Relaxed structures from a DFT study of interstitial O in a stack of monoclinic HfO2(010) between TiN(001) electrodes

They can include metastable forms and reference structures, such as a clean host or a free molecule. Learned potentials proposed many of the starting structures, and made any amorphous part.

A periodic cell (Hf56N60O113Ti60), relaxed in r2SCAN:
289
Lattice="10.59 0 0 3.6134 10.0883 0 0.1023 0.1834 29.9502" pbc="T T T"
Ti 7.408 0.668 0.044
Ti 3.324 1.392 0.023
N 10.093 4.483 0.007
Ti 8.055 4.9 0.027
N 5.991 5.31 0.025
Ti 3.926 5.815 -0.001
N 12.451 6.166 0.028
Ti 6.313 7.412 0.028
Ti 8.683 9.1 0.006
N 6.611 9.485 0.024
N 9.447 0.252 0.07
N 5.339 1.093 0.073
Ti 9.731 2.369 0.075
Ti 5.733 3.186 0.054
Ti 1.508 4.119 0.066
N 10.744 8.67 0.072
Ti 4.512 9.844 0.072
Ti 12.732 8.259 0.174
N 7.417 0.69 2.143
N 3.306 1.518 2.087
Ti 1.251 1.939 2.095
N 9.785 2.381 2.126
Ti 7.734 2.802 2.133
N 5.679 3.208 2.112
Ti 3.622 3.639 2.076
N 1.563 4.044 2.113
Ti 10.104 4.49 2.124
N 8.046 4.896 2.112
Ti 5.994 5.315 2.117
N 3.936 5.729 2.098
Ti 12.459 6.134 2.148
N 10.411 6.576 2.128
Ti 8.357 6.99 2.121
N 6.312 7.399 2.108
Ti 4.268 7.813 2.11
N 12.777 8.254 2.139
N 8.664 9.086 2.134
Ti 6.626 9.495 2.135
N 4.553 9.925 2.121
Ti 9.467 0.292 2.162
Ti 5.357 1.093 2.158
Ti 10.695 8.669 2.175
N 9.482 0.277 4.248
N 5.373 1.111 4.245
Ti 3.313 1.536 4.221
N 1.262 1.953 4.207
Ti 9.798 2.377 4.231
N 7.742 2.798 4.247
Ti 5.684 3.224 4.21
N 3.632 3.631 4.209
Ti 1.575 4.057 4.218
N 6.002 5.308 4.24
Ti 3.951 5.725 4.237
N 12.48 6.157 4.248
Ti 6.316 7.399 4.249
N 4.258 7.831 4.219
N 6.621 9.511 4.24
Ti 4.561 9.935 4.223
Ti 7.434 0.696 4.271
N 10.11 4.48 4.257
Ti 8.056 4.898 4.258
Ti 10.418 6.58 4.289
N 8.37 6.991 4.261
Ti 12.786 8.265 4.253
N 10.732 8.681 4.276
Ti 8.684 9.079 4.272
Ti 9.506 0.298 6.34
Ti 5.385 1.135 6.332
N 3.325 1.532 6.324
Ti 1.278 1.978 6.305
Ti 3.641 3.627 6.322
N 1.589 4.065 6.343
N 3.957 5.733 6.35
N 6.325 7.4 6.35
Ti 4.274 7.833 6.321
N 4.577 9.946 6.325
N 7.445 0.706 6.388
N 9.806 2.387 6.361
Ti 7.739 2.811 6.355
N 5.689 3.216 6.386
Ti 10.121 4.476 6.391
N 8.062 4.89 6.394
Ti 6.009 5.292 6.364
Ti 12.494 6.159 6.355
N 10.44 6.579 6.386
Ti 8.386 6.979 6.411
N 12.804 8.272 6.352
Ti 10.735 8.685 6.402
N 8.689 9.102 6.369
Ti 6.635 9.508 6.355
Ti 3.309 1.546 8.385
N 1.291 1.98 8.377
N 3.616 3.627 8.402
Ti 1.637 4.065 8.407
Ti 3.968 5.754 8.436
Ti 10.499 6.527 8.431
Ti 6.265 7.381 8.404
N 4.277 7.849 8.39
Ti 12.882 8.293 8.402
Ti 8.688 9.19 8.393
Ti 4.566 9.963 8.387
N 9.531 0.302 8.48
Ti 7.469 0.818 8.457
N 5.392 1.118 8.452
Ti 9.868 2.381 8.458
N 7.735 2.804 8.476
Ti 8.024 4.789 8.471
N 12.523 6.21 8.531
N 6.635 9.487 8.516
Ti 5.616 3.169 8.588
N 6.007 5.281 8.562
N 8.413 6.985 8.567
N 10.741 8.711 8.568
N 10.142 4.477 8.653
O 3.269 1.326 10.408
O 4.585 9.946 10.431
O 9.988 2.356 10.5
O 1.773 4.371 10.528
O 4.04 5.837 10.482
O 6.424 7.367 10.515
O 12.759 8.376 10.536
O 7.779 0.634 10.557
O 5.148 3.32 10.571
O 7.969 4.967 10.646
O 10.527 6.613 10.603
O 8.66 9.013 10.666
Hf 8.396 6.909 10.772
Hf 10.728 8.938 10.767
Hf 6.481 9.489 10.766
Hf 10.372 4.17 11.145
Hf 12.842 6.413 11.122
Hf 9.787 0.41 11.204
Hf 5.817 5.091 11.246
Hf 3.153 2.969 11.446
O 1.235 2.91 12.436
O 6.688 3.905 12.789
O 4.058 4.283 12.765
O 11.706 5.744 12.82
O 3.296 6.794 12.847
O 8.885 6.906 12.804
O 11.26 8.833 12.766
O 6.341 9.187 12.771
O 9.207 1.418 12.929
O 9.427 4.195 12.925
O 3.549 9.35 12.855
O 3.865 1.733 12.98
O 6.179 6.363 12.955
Hf 4.817 7.877 13.683
Hf 5.338 2.945 13.911
Hf 7.814 5.354 13.893
Hf 10.649 7.166 13.887
Hf 10.508 2.745 13.95
Hf 2.848 5.24 14.202
Hf 12.655 9.937 14.243
Hf 3.691 0.107 14.293
O 5.536 1.092 14.729
O 10.685 1.031 14.99
O 9.55 6.029 15.101
O 4.362 6.259 15.084
O 1.436 3.816 15.193
O 6.699 3.792 15.323
O 11.163 8.694 15.309
O 5.852 8.809 15.287
O 4.063 3.754 15.353
O 12.169 6.373 15.4
O 3.241 8.682 15.424
O 8.454 8.879 15.379
O 9.457 3.532 15.535
O 7.064 6.275 15.586
O 8.074 1.07 15.673
O 2.767 1.168 15.685
Hf 9.953 10.116 16.309
Hf 10.711 5.024 16.406
Hf 5.488 5.16 16.41
Hf 4.642 10.105 16.421
Hf 8.044 2.809 16.794
Hf 2.769 2.864 16.831
Hf 7.268 7.899 16.807
Hf 12.52 7.887 16.862
O 6.284 1.772 17.432
O 1.058 1.806 17.492
O 5.568 6.841 17.566
O 10.846 6.78 17.552
O 1.572 4.25 17.908
O 4.211 4.232 17.878
O 9.5 4.242 17.945
O 3.38 9.277 17.916
O 6.053 9.291 17.931
O 8.708 9.27 17.889
O 11.335 9.263 17.939
O 6.853 4.228 17.956
O 2.909 6.783 18.246
O 3.695 1.805 18.318
O 8.961 1.795 18.336
O 8.194 6.811 18.281
Hf 5.459 2.847 18.963
Hf 10.727 2.848 18.979
Hf 4.614 7.889 18.995
Hf 9.901 7.872 18.972
Hf 2.877 5.09 19.416
Hf 8.156 5.072 19.418
Hf 7.339 10.143 19.391
Hf 12.597 10.155 19.42
O 5.463 1.129 20.095
O 10.727 1.12 20.069
O 4.579 6.163 20.105
O 9.865 6.17 20.136
O 1.454 3.722 20.428
O 5.89 8.778 20.437
O 6.751 3.699 20.468
O 3.241 8.766 20.539
O 11.181 8.768 20.472
O 4.109 3.721 20.551
O 9.39 3.699 20.566
O 8.547 8.776 20.555
O 2.823 1.109 20.899
O 7.215 6.174 20.865
O 12.556 6.18 20.896
O 8.103 1.111 20.962
Hf 10.829 5.113 21.546
Hf 4.675 10.209 21.549
Hf 5.545 5.108 21.563
Hf 9.975 10.183 21.584
Hf 2.85 2.808 22.016
Hf 7.255 7.882 21.969
Hf 12.567 7.906 21.997
Hf 8.166 2.822 22.088
O 1.107 1.834 22.667
O 10.887 6.797 22.744
O 5.522 6.852 22.691
O 6.411 1.768 22.818
O 9.564 4.322 23.035
O 3.399 9.373 23.031
O 1.708 4.228 23.077
O 6.898 4.225 23.095
O 4.277 4.253 23.089
O 6.082 9.315 23.056
O 8.688 9.327 23.092
O 11.359 9.274 23.103
O 8.208 6.846 23.423
O 9.234 1.807 23.535
O 3.7 1.816 23.596
O 2.912 6.943 23.573
Hf 9.906 7.891 24.148
Hf 4.673 8.085 24.125
Hf 10.85 3.016 24.185
Hf 5.436 2.892 24.251
Hf 2.964 5.184 24.507
Hf 8.155 5.127 24.563
Hf 7.324 10.059 24.599
Hf 12.579 10.079 24.62
O 11.838 4.79 25.447
O 5.173 1.241 25.517
O 4.737 6.561 25.52
O 0.928 1.855 25.637
O 9.352 3.759 25.628
O 6.781 3.915 25.599
O 9.599 6.335 25.57
O 8.537 8.712 25.602
O 11.118 8.871 25.557
O 5.84 9.048 25.598
O 4.115 3.967 25.715
O 3.277 8.866 25.677
O 7.959 1.336 25.757
Hf 9.991 10.156 26.612
Hf 6.036 5.44 26.906
Hf 10.522 4.86 27.024
Hf 7.919 2.862 27.196
Hf 8.501 7.267 27.22
Hf 4.588 8.151 27.165
Hf 1.177 1.836 27.615
O 8.141 5.066 27.735
O 3.203 1.831 27.815
Hf 3.728 3.762 27.763
O 6.45 7.37 27.753
O 9.89 2.802 27.887
O 5.848 3.521 27.893
O 1.653 4.049 27.88
O 4.138 5.945 27.86
O 10.398 6.648 27.925
O 4.522 9.994 27.938
O 8.925 9.155 27.993
O 7.34 1.082 28.056
N 4.315 8.009 29.799
N 1.317 2.08 29.898
N 7.835 2.987 29.91
N 3.718 3.808 29.891
Ti 10.529 6.766 29.932
N 8.451 7.167 29.887

A periodic cell (Hf56N60O113Ti60), relaxed in r2SCAN:
289
Lattice="10.59 0 0 3.6134 10.0883 0 0.1023 0.1834 29.9502" pbc="T T T"
Ti 7.372 0.635 0.045
Ti 3.288 1.361 0.019
Ti 5.699 3.152 0.05
N 10.057 4.453 -0.003
Ti 8.019 4.874 0.021
N 5.953 5.279 0.017
N 12.414 6.131 0.024
Ti 6.274 7.383 0.021
Ti 8.645 9.07 0.003
N 6.573 9.453 0.015
N 9.409 0.218 0.063
N 5.303 1.063 0.062
Ti 9.695 2.338 0.069
Ti 1.473 4.087 0.062
N 10.706 8.638 0.069
Ti 4.47 9.815 0.065
Ti 12.692 8.224 0.167
N 7.372 0.651 2.136
N 3.261 1.479 2.082
Ti 1.206 1.9 2.092
N 9.741 2.341 2.118
Ti 7.691 2.763 2.127
N 5.634 3.169 2.105
Ti 3.577 3.6 2.066
N 1.52 4.005 2.112
Ti 10.062 4.449 2.114
N 8.002 4.857 2.101
Ti 5.947 5.276 2.108
N 3.891 5.689 2.094
Ti 12.416 6.094 2.144
N 10.367 6.536 2.124
Ti 8.311 6.954 2.119
N 6.265 7.362 2.1
Ti 4.22 7.774 2.099
N 12.732 8.213 2.136
N 8.618 9.049 2.124
Ti 6.578 9.457 2.125
N 4.507 9.885 2.115
Ti 9.423 0.251 2.155
Ti 5.312 1.054 2.151
Ti 10.653 8.629 2.172
N 9.427 0.226 4.241
N 5.319 1.061 4.239
Ti 3.26 1.486 4.215
N 1.209 1.903 4.202
Ti 9.744 2.331 4.223
N 7.688 2.748 4.236
Ti 5.63 3.173 4.205
N 3.579 3.581 4.208
Ti 1.522 4.012 4.219
N 10.057 4.431 4.247
Ti 8.005 4.848 4.244
N 5.947 5.26 4.226
Ti 3.896 5.677 4.236
N 8.315 6.945 4.244
Ti 6.255 7.356 4.239
N 4.202 7.781 4.217
N 6.565 9.462 4.233
Ti 4.507 9.88 4.217
Ti 7.377 0.647 4.258
N 12.425 6.107 4.252
Ti 10.367 6.527 4.281
Ti 12.733 8.209 4.253
N 10.677 8.633 4.271
Ti 8.625 9.036 4.259
Ti 9.435 0.23 6.335
Ti 5.322 1.069 6.322
N 3.263 1.474 6.321
Ti 1.215 1.916 6.299
N 9.742 2.325 6.342
Ti 7.676 2.743 6.341
Ti 3.578 3.565 6.33
N 1.529 4.006 6.344
Ti 5.948 5.24 6.344
N 3.894 5.672 6.343
N 6.259 7.345 6.344
Ti 4.205 7.772 6.33
N 4.508 9.884 6.322
N 7.377 0.644 6.388
N 5.63 3.154 6.372
Ti 10.062 4.424 6.39
N 8 4.836 6.362
Ti 12.434 6.104 6.369
N 10.374 6.527 6.38
Ti 8.317 6.933 6.373
N 12.737 8.21 6.356
Ti 10.668 8.63 6.388
N 8.622 9.044 6.363
Ti 6.564 9.45 6.351
N 5.32 1.05 8.431
Ti 3.243 1.489 8.383
N 1.217 1.91 8.367
Ti 9.784 2.271 8.415
N 7.676 2.737 8.447
N 3.562 3.549 8.444
Ti 1.577 3.989 8.407
Ti 7.951 4.783 8.427
Ti 3.932 5.657 8.417
Ti 10.377 6.536 8.435
Ti 6.227 7.309 8.41
N 4.203 7.774 8.398
Ti 12.784 8.233 8.413
Ti 8.619 9.087 8.409
Ti 4.47 9.904 8.385
N 9.441 0.231 8.482
Ti 7.379 0.716 8.491
N 5.956 5.22 8.533
N 8.323 6.928 8.524
N 6.543 9.433 8.51
Ti 5.593 3.1 8.559
N 10.067 4.409 8.579
N 12.462 6.137 8.574
N 10.66 8.639 8.602
O 3.189 1.292 10.414
O 4.449 9.889 10.437
O 9.907 2.292 10.484
O 8.008 4.934 10.535
O 4.022 5.576 10.462
O 6.328 7.296 10.522
O 8.531 8.946 10.516
O 7.637 0.544 10.556
O 5.299 3.232 10.551
O 1.608 4.281 10.591
O 10.378 6.502 10.561
O 12.639 8.283 10.553
Hf 6.361 9.453 10.717
Hf 10.083 4.233 10.788
Hf 10.61 8.818 10.943
Hf 2.281 6.319 11.022
Hf 8.273 6.923 11.116
Hf 9.63 0.391 11.238
Hf 5.896 4.977 11.246
Hf 3.207 2.973 11.397
O 9.482 7.816 12.549
O 1.626 2.757 12.659
O 4.179 4.286 12.744
O 7.184 6.244 12.707
O 3.638 6.826 12.686
O 6.762 3.797 12.827
O 9.612 4.351 12.783
O 6.37 9.148 12.772
O 11.633 9.175 12.789
O 9.292 1.597 12.942
O 4.094 1.667 12.891
O 11.951 6.007 12.872
O 3.627 9.542 12.904
Hf 4.73 8.15 13.737
Hf 5.356 2.931 13.915
Hf 10.699 2.867 13.854
Hf 10.884 7.426 13.894
Hf 8.03 4.999 14.11
Hf 3 5.37 14.139
Hf 3.79 0.124 14.273
Hf 9.114 0.089 14.3
O 5.578 1.145 14.831
O 9.724 6.178 14.9
O 4.553 6.352 14.987
O 10.755 1.226 15.056
O 1.47 3.95 15.205
O 4.113 3.864 15.34
O 5.962 8.9 15.31
O 9.38 3.741 15.379
O 6.736 3.79 15.356
O 12.371 6.479 15.443
O 3.362 8.799 15.381
O 11.291 8.845 15.353
O 8.55 8.922 15.402
O 2.86 1.268 15.637
O 7.231 6.241 15.634
O 8.123 1.201 15.722
Hf 1.145 0.136 16.43
Hf 6.401 0.107 16.373
Hf 5.559 5.237 16.402
Hf 10.783 5.166 16.351
Hf 8.124 2.901 16.838
Hf 2.841 2.966 16.817
Hf 7.35 7.943 16.788
Hf 12.625 7.99 16.875
O 6.387 1.849 17.494
O 1.164 1.892 17.51
O 5.611 6.926 17.525
O 10.9 6.897 17.495
O 4.277 4.31 17.869
O 9.575 4.305 17.87
O 1.63 4.355 17.894
O 8.777 9.338 17.907
O 3.464 9.364 17.891
O 6.13 9.362 17.932
O 6.916 4.314 17.966
O 11.413 9.343 17.968
O 3.768 1.879 18.299
O 9.055 1.87 18.338
O 2.963 6.877 18.27
O 8.26 6.881 18.29
Hf 5.512 2.922 18.983
Hf 10.802 2.935 18.974
Hf 9.97 7.942 18.985
Hf 4.687 7.964 18.994
Hf 3.785 0.129 19.397
Hf 9.053 0.146 19.438
Hf 8.219 5.147 19.424
Hf 2.936 5.166 19.417
O 5.508 1.199 20.112
O 10.797 1.194 20.065
O 4.656 6.225 20.085
O 9.95 6.22 20.107
O 1.517 3.788 20.422
O 5.949 8.841 20.438
O 6.809 3.761 20.473
O 9.447 3.764 20.543
O 3.3 8.834 20.53
O 11.238 8.828 20.482
O 4.16 3.792 20.556
O 8.604 8.833 20.554
O 2.871 1.175 20.898
O 7.278 6.23 20.865
O 12.618 6.24 20.9
O 8.151 1.173 20.957
Hf 6.407 0.145 21.596
Hf 1.112 0.18 21.555
Hf 5.594 5.164 21.573
Hf 10.886 5.163 21.554
Hf 2.893 2.869 22.024
Hf 7.302 7.941 21.976
Hf 12.615 7.966 22
Hf 8.209 2.883 22.088
O 1.146 1.893 22.663
O 5.564 6.906 22.685
O 10.923 6.853 22.73
O 6.455 1.816 22.818
O 9.602 4.365 23.019
O 3.436 9.421 23.027
O 1.741 4.284 23.074
O 4.314 4.3 23.096
O 6.931 4.274 23.091
O 11.395 9.325 23.106
O 6.113 9.364 23.057
O 8.721 9.368 23.092
O 8.24 6.88 23.417
O 9.261 1.852 23.531
O 3.728 1.853 23.593
O 2.943 6.981 23.562
Hf 4.696 8.127 24.13
Hf 10.876 3.061 24.188
Hf 9.931 7.92 24.152
Hf 5.46 2.917 24.254
Hf 3 5.231 24.526
Hf 8.165 5.164 24.576
Hf 7.338 10.09 24.614
Hf 12.604 10.125 24.628
O 11.861 4.811 25.45
O 5.189 1.263 25.519
O 4.719 6.575 25.511
O 0.903 1.854 25.625
O 9.365 3.787 25.617
O 6.793 3.926 25.593
O 9.613 6.36 25.568
O 8.547 8.729 25.592
O 11.139 8.895 25.557
O 5.854 9.067 25.601
O 4.136 3.983 25.714
O 3.289 8.884 25.667
O 7.959 1.36 25.753
Hf 9.991 10.157 26.615
Hf 6.02 5.431 26.902
Hf 10.524 4.862 27.025
Hf 7.906 2.863 27.203
Hf 8.486 7.267 27.221
Hf 4.565 8.136 27.179
Hf 1.152 1.821 27.611
O 8.116 5.062 27.728
O 6.428 7.359 27.745
O 3.177 1.809 27.793
Hf 3.711 3.739 27.761
O 4.114 5.922 27.844
O 9.869 2.793 27.877
O 5.829 3.507 27.881
O 1.633 4.026 27.874
O 10.375 6.641 27.926
O 4.491 9.98 27.932
O 8.908 9.149 27.983
O 7.333 1.074 28.052
N 4.276 7.979 29.775
N 1.281 2.049 29.887
N 7.801 2.96 29.901
N 3.684 3.775 29.883
Ti 3.989 5.967 29.945
Ti 10.492 6.736 29.939
N 8.414 7.14 29.876

A periodic cell (Hf56N60O112Ti60), relaxed in r2SCAN:
288
Lattice="10.59 0 0 3.6134 10.0883 0 0.1023 0.1834 29.9502" pbc="T T T"
Ti 7.37 0.637 0.044
Ti 3.287 1.363 0.018
Ti 5.697 3.155 0.048
N 10.055 4.455 -0.002
Ti 8.018 4.876 0.021
N 5.951 5.281 0.018
N 12.412 6.133 0.023
Ti 6.273 7.385 0.021
Ti 8.644 9.072 0.002
N 6.571 9.455 0.014
N 9.407 0.22 0.062
N 5.3 1.065 0.061
Ti 9.693 2.341 0.068
Ti 1.472 4.089 0.061
N 10.703 8.64 0.068
Ti 4.467 9.816 0.064
Ti 12.689 8.226 0.166
N 7.369 0.653 2.134
N 3.258 1.481 2.082
Ti 1.202 1.902 2.092
N 9.738 2.343 2.117
Ti 7.688 2.766 2.127
N 5.631 3.171 2.105
Ti 3.574 3.603 2.065
N 1.516 4.007 2.111
Ti 10.059 4.451 2.113
N 7.999 4.859 2.101
Ti 5.943 5.279 2.108
N 3.888 5.691 2.094
Ti 12.413 6.096 2.143
N 10.363 6.538 2.124
Ti 8.308 6.956 2.119
N 6.262 7.364 2.1
Ti 4.217 7.775 2.098
N 12.729 8.215 2.135
N 8.615 9.052 2.124
Ti 6.575 9.459 2.124
N 4.503 9.887 2.114
Ti 9.419 0.253 2.154
Ti 5.308 1.056 2.15
Ti 10.649 8.631 2.171
N 9.422 0.228 4.239
N 5.314 1.063 4.239
Ti 3.256 1.488 4.215
N 1.204 1.905 4.202
Ti 9.738 2.333 4.222
N 7.683 2.751 4.235
Ti 5.625 3.176 4.207
N 3.573 3.584 4.209
Ti 1.517 4.014 4.219
N 10.052 4.434 4.247
Ti 8 4.851 4.244
N 5.942 5.262 4.227
Ti 3.89 5.679 4.237
N 8.31 6.948 4.244
Ti 6.25 7.359 4.239
N 4.198 7.783 4.218
N 6.56 9.464 4.234
Ti 4.503 9.882 4.217
Ti 7.372 0.649 4.255
N 12.42 6.11 4.252
Ti 10.362 6.53 4.28
Ti 12.728 8.211 4.252
N 10.672 8.636 4.269
Ti 8.62 9.039 4.259
Ti 9.429 0.232 6.333
Ti 5.315 1.071 6.323
N 3.256 1.476 6.322
Ti 1.208 1.918 6.299
N 9.735 2.328 6.34
Ti 7.669 2.746 6.339
Ti 3.57 3.567 6.333
N 1.522 4.009 6.344
Ti 5.94 5.244 6.347
N 3.887 5.675 6.345
N 6.252 7.348 6.345
Ti 4.199 7.775 6.331
N 4.502 9.886 6.322
N 7.37 0.646 6.385
N 5.622 3.156 6.373
Ti 10.055 4.427 6.391
N 7.993 4.839 6.362
Ti 12.427 6.107 6.369
N 10.368 6.53 6.381
Ti 8.31 6.937 6.373
N 12.73 8.212 6.356
Ti 10.662 8.634 6.384
N 8.616 9.046 6.367
Ti 6.558 9.452 6.354
N 5.312 1.052 8.433
Ti 3.234 1.491 8.384
N 1.209 1.912 8.366
Ti 9.774 2.27 8.412
N 7.668 2.74 8.444
N 3.552 3.551 8.447
Ti 1.569 3.991 8.406
Ti 7.943 4.79 8.424
Ti 3.92 5.664 8.42
Ti 10.37 6.548 8.436
Ti 6.22 7.313 8.412
N 4.195 7.777 8.4
Ti 12.771 8.236 8.414
Ti 8.619 9.086 8.416
Ti 4.461 9.906 8.387
N 9.433 0.232 8.477
Ti 7.37 0.713 8.493
N 5.946 5.224 8.543
N 8.316 6.934 8.526
N 6.538 9.436 8.515
Ti 5.586 3.101 8.553
N 10.058 4.413 8.575
N 12.452 6.14 8.575
N 10.654 8.641 8.594
O 3.174 1.298 10.417
O 4.434 9.891 10.441
O 7.622 0.547 10.528
O 9.89 2.294 10.479
O 7.999 4.946 10.531
O 3.999 5.579 10.467
O 6.322 7.301 10.519
O 8.535 8.943 10.547
O 5.286 3.234 10.552
O 1.594 4.285 10.595
O 10.373 6.52 10.568
O 12.624 8.282 10.564
Hf 6.347 9.458 10.714
Hf 10.069 4.234 10.771
Hf 12.846 6.321 11.034
Hf 10.611 8.826 10.992
Hf 8.267 6.927 11.129
Hf 9.607 0.395 11.245
Hf 5.883 4.989 11.229
Hf 3.213 2.986 11.385
O 9.478 7.756 12.613
O 1.645 2.79 12.678
O 4.19 4.291 12.742
O 7.136 6.248 12.697
O 3.618 6.823 12.696
O 6.77 3.789 12.809
O 9.604 4.362 12.766
O 6.367 9.151 12.77
O 11.608 9.288 12.756
O 9.323 1.619 12.942
O 4.099 1.666 12.884
O 11.931 6.005 12.903
O 3.623 9.533 12.904
Hf 4.734 8.145 13.735
Hf 5.362 2.928 13.904
Hf 10.711 2.887 13.855
Hf 10.823 7.317 13.982
Hf 8.022 4.993 14.068
Hf 3.012 5.364 14.141
Hf 3.797 0.122 14.267
Hf 12.726 10.171 14.282
O 5.574 1.149 14.838
O 4.573 6.347 14.983
O 10.754 1.248 15.064
O 1.484 3.938 15.228
O 6.747 3.782 15.343
O 4.127 3.863 15.333
O 11.296 8.83 15.33
O 5.974 8.895 15.305
O 9.388 3.852 15.369
O 12.365 6.467 15.444
O 3.37 8.802 15.377
O 8.575 8.907 15.379
O 2.868 1.264 15.631
O 7.307 6.23 15.625
O 8.131 1.214 15.701
Hf 10.792 5.155 16.348
Hf 1.155 0.141 16.42
Hf 6.419 0.106 16.359
Hf 5.586 5.23 16.395
Hf 8.139 2.908 16.831
Hf 2.856 2.967 16.816
Hf 7.376 7.941 16.779
Hf 12.636 7.989 16.869
O 6.415 1.848 17.491
O 1.184 1.889 17.515
O 5.636 6.923 17.505
O 10.9 6.897 17.483
O 4.303 4.311 17.857
O 9.585 4.298 17.875
O 1.66 4.351 17.909
O 8.792 9.337 17.89
O 3.479 9.363 17.885
O 6.146 9.358 17.924
O 6.936 4.313 17.954
O 11.429 9.342 17.954
O 3.791 1.876 18.29
O 9.074 1.865 18.32
O 2.979 6.875 18.257
O 8.268 6.886 18.296
Hf 5.529 2.919 18.976
Hf 10.819 2.935 18.973
Hf 9.983 7.941 18.979
Hf 4.706 7.963 18.979
Hf 3.797 0.128 19.39
Hf 9.069 0.146 19.43
Hf 8.235 5.147 19.422
Hf 2.954 5.167 19.416
O 5.521 1.197 20.105
O 10.806 1.195 20.063
O 4.679 6.225 20.072
O 9.967 6.218 20.1
O 1.531 3.786 20.427
O 5.962 8.84 20.43
O 4.175 3.791 20.55
O 6.824 3.761 20.464
O 9.462 3.763 20.541
O 3.314 8.831 20.521
O 8.617 8.833 20.546
O 11.252 8.829 20.473
O 2.883 1.175 20.889
O 8.163 1.174 20.948
O 7.294 6.227 20.866
O 12.634 6.239 20.896
Hf 1.124 0.178 21.549
Hf 6.42 0.144 21.59
Hf 5.607 5.164 21.568
Hf 10.899 5.162 21.552
Hf 2.903 2.869 22.019
Hf 7.314 7.941 21.971
Hf 12.628 7.967 21.993
Hf 8.222 2.882 22.083
O 1.158 1.89 22.659
O 5.574 6.906 22.679
O 10.935 6.854 22.724
O 6.465 1.815 22.812
O 9.612 4.366 23.016
O 3.447 9.42 23.019
O 1.751 4.283 23.073
O 4.323 4.3 23.09
O 6.941 4.272 23.085
O 11.406 9.325 23.1
O 6.124 9.363 23.051
O 8.732 9.366 23.085
O 8.249 6.88 23.413
O 9.271 1.851 23.527
O 3.738 1.852 23.588
O 2.953 6.981 23.557
Hf 9.94 7.919 24.146
Hf 4.705 8.127 24.125
Hf 5.468 2.915 24.248
Hf 10.885 3.06 24.184
Hf 3.008 5.232 24.522
Hf 8.173 5.164 24.573
Hf 7.346 10.089 24.61
Hf 12.611 10.125 24.625
O 11.87 4.815 25.448
O 5.197 1.262 25.515
O 4.723 6.576 25.507
O 0.914 1.859 25.624
O 9.373 3.788 25.612
O 6.799 3.923 25.588
O 9.619 6.36 25.565
O 8.555 8.728 25.587
O 11.146 8.894 25.551
O 5.862 9.07 25.595
O 4.143 3.984 25.712
O 3.297 8.885 25.661
O 7.968 1.358 25.752
Hf 9.997 10.155 26.612
Hf 6.021 5.43 26.896
Hf 10.528 4.864 27.02
Hf 7.909 2.864 27.201
Hf 8.488 7.268 27.217
Hf 4.568 8.136 27.177
Hf 1.153 1.822 27.611
O 8.117 5.062 27.724
O 6.429 7.358 27.74
O 3.179 1.811 27.793
Hf 3.712 3.741 27.759
O 4.116 5.923 27.841
O 9.87 2.795 27.876
O 5.83 3.509 27.88
O 1.634 4.028 27.874
O 10.376 6.642 27.925
O 4.492 9.98 27.929
O 8.909 9.15 27.98
O 7.332 1.077 28.05
N 4.274 7.981 29.773
N 1.28 2.051 29.886
N 7.799 2.962 29.901
N 3.683 3.777 29.881
Ti 3.988 5.969 29.944
Ti 10.49 6.737 29.939
N 8.412 7.141 29.875
